Relaxed structures: R-3m GeSb2Te4(0001) on F-43m CdSe(111)A

4 cells of GeSb2Te4(0001) on 4 of CdSe(111)A, with [11-20] along [10-1]; the film is strained by +1.4% and +1.4% in the plane and −1.6% along its normal. The learned potential PET-MAD placed the film on the substrate, for up to three pairs of terminations. DFT then relaxed up to 6 Å on each side of the interface, with the rest of the substrate held and the rest of the film rigid, and the same atoms of each slab alone.

The interface (28 Cd, 8 Ge, 16 Sb, 28 Se and 32 Te atoms), relaxed in r2SCAN+rVV10:
112
Lattice="8.6421 0 0 -4.3211 7.4843 0 0 0 64" pbc="T T F"
Cd 6.511 1.247 7.167
Se -2.155 6.237 7.981
Se -0.073 2.449 8.211
Se 4.424 2.436 8.192
Se 2.168 6.333 8.189
Cd 2.186 3.739 8.879
Cd -2.152 3.947 9.176
Cd -4.139 7.378 9.177
Cd -0.166 7.38 9.169
Se 2.161 3.742 11.595
Se -2.16 3.747 11.796
Se -4.318 7.482 11.795
Se -0.004 7.481 11.792
Cd 2.161 1.247 12.611
Cd 6.482 1.247 12.611
Cd 0 4.989 12.611
Cd 4.321 4.989 12.611
Se 2.161 1.247 15.257
Se 6.482 1.247 15.257
Se 0 4.989 15.257
Se 4.321 4.989 15.257
Cd 0 2.495 16.139
Cd 4.321 2.495 16.139
Cd -2.16 6.237 16.139
Cd 2.16 6.237 16.139
Se 0 2.495 18.785
Se 4.321 2.495 18.785
Se -2.16 6.237 18.785
Se 2.16 6.237 18.785
Cd 0 0 19.667
Cd 4.321 0 19.667
Cd -2.16 3.742 19.667
Cd 2.161 3.742 19.667
Se 0 0 22.313
Se 4.321 0 22.313
Se -2.16 3.742 22.313
Se 2.161 3.742 22.313
Cd 2.161 1.247 23.195
Cd 6.482 1.247 23.195
Cd 0 4.989 23.195
Cd 4.321 4.989 23.195
Se 2.158 1.244 25.83
Se 6.481 1.242 25.83
Se 4.317 4.988 25.83
Se -0.005 4.986 25.872
Cd 4.322 2.491 26.678
Cd 0 2.466 26.753
Cd -2.183 6.245 26.752
Cd 2.178 6.243 26.752
Se 0.005 2.23 29.399
Se 4.327 2.49 29.351
Se -2.398 6.37 29.398
Se 2.385 6.36 29.398
Cd -1.996 3.835 29.563
Cd 2.011 3.825 29.565
Cd -0.003 7.295 29.562
Te 4.33 7.466 32.631
Te -2.15 3.724 32.736
Te 2.171 3.723 32.735
Te 0.01 7.464 32.735
Sb 2.099 1.22 34.379
Sb 6.498 1.224 34.38
Sb -0.018 4.986 34.403
Sb 4.302 5.037 34.379
Te 0.01 2.475 36.363
Te 4.331 2.475 36.37
Te -2.154 6.219 36.36
Te 2.171 6.218 36.364
Ge 2.149 3.735 38.03
Ge 6.471 3.735 38.03
Ge -0.011 7.477 38.03
Ge 4.31 7.477 38.03
Te 2.15 1.239 39.698
Te 6.471 1.239 39.698
Te -0.011 4.981 39.698
Te 4.31 4.981 39.698
Sb -0.011 2.487 41.68
Sb 4.31 2.487 41.68
Sb -2.172 6.23 41.68
Sb 2.149 6.23 41.68
Te 2.15 3.734 43.352
Te 6.471 3.734 43.352
Te -0.011 7.476 43.352
Te 4.31 7.476 43.352
Te 2.15 1.239 46.24
Te 6.471 1.239 46.24
Te -0.011 4.981 46.24
Te 4.311 4.981 46.24
Sb -0.011 2.487 47.912
Sb 4.31 2.487 47.912
Sb -2.172 6.229 47.912
Sb 2.149 6.229 47.912
Te 2.15 3.734 49.894
Te 6.471 3.734 49.894
Te -0.011 7.476 49.894
Te 4.311 7.476 49.894
Ge 2.149 1.24 51.562
Ge 6.471 1.24 51.562
Ge -0.011 4.982 51.562
Ge 4.31 4.982 51.562
Te -0.009 2.489 53.198
Te 4.312 2.489 53.198
Te -2.169 6.231 53.198
Te 2.152 6.231 53.198
Sb 2.155 3.737 55.184
Sb 6.476 3.737 55.184
Sb -0.005 7.479 55.184
Sb 4.316 7.479 55.184
Te 2.152 1.239 56.855
Te 6.473 1.239 56.855
Te -0.008 4.981 56.855
Te 4.313 4.981 56.855

The strained slab of R-3m GeSb2Te4(0001) alone (8 Ge, 16 Sb and 32 Te atoms), relaxed in r2SCAN+rVV10:
56
Lattice="8.6421 0 0 -4.3211 7.4843 0 0 0 38.4" pbc="T T F"
Te -2.136 3.709 7.119
Te 2.185 3.709 7.119
Te -4.297 7.452 7.119
Te 0.024 7.452 7.119
Sb 2.146 1.238 8.793
Sb 6.467 1.238 8.793
Sb -0.014 4.98 8.793
Sb 4.307 4.98 8.793
Te 0.025 2.461 10.767
Te 4.346 2.461 10.767
Te -2.136 6.203 10.767
Te 2.185 6.203 10.767
Ge 2.162 3.722 12.432
Ge 6.483 3.722 12.432
Ge 0.001 7.465 12.432
Ge 4.322 7.465 12.432
Te 2.162 1.226 14.1
Te 6.483 1.226 14.1
Te 0.002 4.968 14.1
Te 4.323 4.968 14.1
Sb 0.001 2.475 16.082
Sb 4.322 2.475 16.082
Sb -2.16 6.217 16.082
Sb 2.161 6.217 16.082
Te 2.162 3.721 17.753
Te 6.483 3.721 17.753
Te 0.001 7.463 17.753
Te 4.323 7.463 17.753
Te 2.162 1.226 20.641
Te 6.483 1.226 20.641
Te 0.002 4.968 20.641
Te 4.323 4.968 20.641
Sb 0.001 2.474 22.313
Sb 4.322 2.474 22.313
Sb -2.159 6.216 22.313
Sb 2.162 6.216 22.313
Te 2.162 3.721 24.296
Te 6.483 3.721 24.296
Te 0.002 7.463 24.296
Te 4.323 7.463 24.296
Ge 2.162 1.228 25.964
Ge 6.483 1.228 25.964
Ge 0.001 4.97 25.964
Ge 4.322 4.97 25.964
Te 0.003 2.476 27.599
Te 4.324 2.476 27.599
Te -2.157 6.218 27.599
Te 2.164 6.218 27.599
Sb 2.167 3.724 29.585
Sb 6.488 3.724 29.585
Sb 0.007 7.466 29.585
Sb 4.328 7.466 29.585
Te 2.165 1.227 31.257
Te 6.486 1.227 31.257
Te 0.004 4.969 31.257
Te 4.325 4.969 31.257

The interface (28 Cd, 8 Ge, 16 Sb, 28 Se and 32 Te atoms), relaxed in r2SCAN+rVV10:
112
Lattice="8.6421 0 0 -4.3211 7.4843 0 0 0 64" pbc="T T F"
Se 4.333 2.441 7.243
Se -2.095 6.274 7.248
Se 2.122 6.269 7.247
Cd 4.337 0.007 8.316
Cd 2.609 3.998 8.342
Cd 6.061 3.998 8.335
Cd 4.332 6.992 8.335
Se 0.007 0.017 10.926
Se -2.147 3.741 10.928
Se 2.156 3.742 10.93
Se 4.327 0.004 10.972
Cd 2.181 1.246 11.819
Cd 6.475 1.244 11.818
Cd 0.003 5.009 11.819
Cd 4.327 4.996 11.833
Se 2.161 1.247 14.468
Se 6.482 1.247 14.468
Se 0 4.989 14.468
Se 4.321 4.989 14.468
Cd 0 2.495 15.35
Cd 4.321 2.495 15.35
Cd -2.16 6.237 15.35
Cd 2.16 6.237 15.35
Se 0 2.495 17.996
Se 4.321 2.495 17.996
Se -2.16 6.237 17.996
Se 2.16 6.237 17.996
Cd 0 0 18.878
Cd 4.321 0 18.878
Cd -2.16 3.742 18.878
Cd 2.161 3.742 18.878
Se 0 0 21.524
Se 4.321 0 21.524
Se -2.16 3.742 21.524
Se 2.161 3.742 21.524
Cd 2.161 1.247 22.407
Cd 6.482 1.247 22.407
Cd 0 4.989 22.407
Cd 4.321 4.989 22.407
Se 2.161 1.247 25.053
Se 6.482 1.247 25.053
Se 0 4.989 25.053
Se 4.321 4.989 25.053
Cd 4.323 2.47 25.848
Cd -2.138 6.248 25.85
Cd 2.143 6.247 25.845
Cd 0.002 2.493 26.12
Se 4.292 2.374 28.46
Se -2.084 6.301 28.463
Se 2.029 6.301 28.458
Se -0.027 2.498 28.869
Cd 2.295 3.839 29.432
Cd 6.291 3.836 29.429
Cd 4.293 7.298 29.434
Cd 4.295 0 29.52
Se 4.294 4.986 30.941
Te -0.037 7.477 32.561
Te -0.026 0.116 32.769
Te -2.106 3.681 32.784
Te 2.023 3.663 32.768
Sb 4.312 2.45 34.407
Sb -0.028 2.481 34.446
Sb -2.153 6.222 34.407
Sb 2.151 6.212 34.373
Te 4.286 4.981 36.274
Te 2.17 1.213 36.426
Te 6.39 1.213 36.419
Te -0.041 5.043 36.419
Ge 2.145 3.721 38.056
Ge 6.466 3.721 38.056
Ge -0.015 7.463 38.056
Ge 4.306 7.463 38.056
Te -0.014 2.474 39.724
Te 4.307 2.474 39.724
Te -2.174 6.216 39.724
Te 2.147 6.216 39.724
Sb 2.145 1.226 41.705
Sb 6.466 1.226 41.705
Sb -0.015 4.968 41.705
Sb 4.306 4.968 41.705
Te 2.147 3.721 43.377
Te 6.468 3.721 43.377
Te -0.014 7.463 43.377
Te 4.307 7.463 43.377
Te -0.013 2.474 46.265
Te 4.308 2.474 46.265
Te -2.174 6.216 46.265
Te 2.147 6.216 46.265
Sb 2.146 1.226 47.937
Sb 6.467 1.226 47.937
Sb -0.014 4.968 47.937
Sb 4.307 4.968 47.937
Te 2.147 3.721 49.919
Te 6.468 3.721 49.919
Te -0.014 7.463 49.919
Te 4.307 7.463 49.919
Ge -0.015 2.474 51.588
Ge 4.306 2.474 51.588
Ge -2.176 6.216 51.588
Ge 2.145 6.216 51.588
Te 2.146 1.229 53.223
Te 6.467 1.229 53.223
Te -0.015 4.971 53.223
Te 4.306 4.971 53.223
Sb 2.147 3.727 55.209
Sb 6.468 3.727 55.209
Sb -0.014 7.469 55.209
Sb 4.307 7.469 55.209
Te -0.013 2.476 56.88
Te 4.308 2.476 56.88
Te -2.173 6.218 56.88
Te 2.148 6.218 56.88
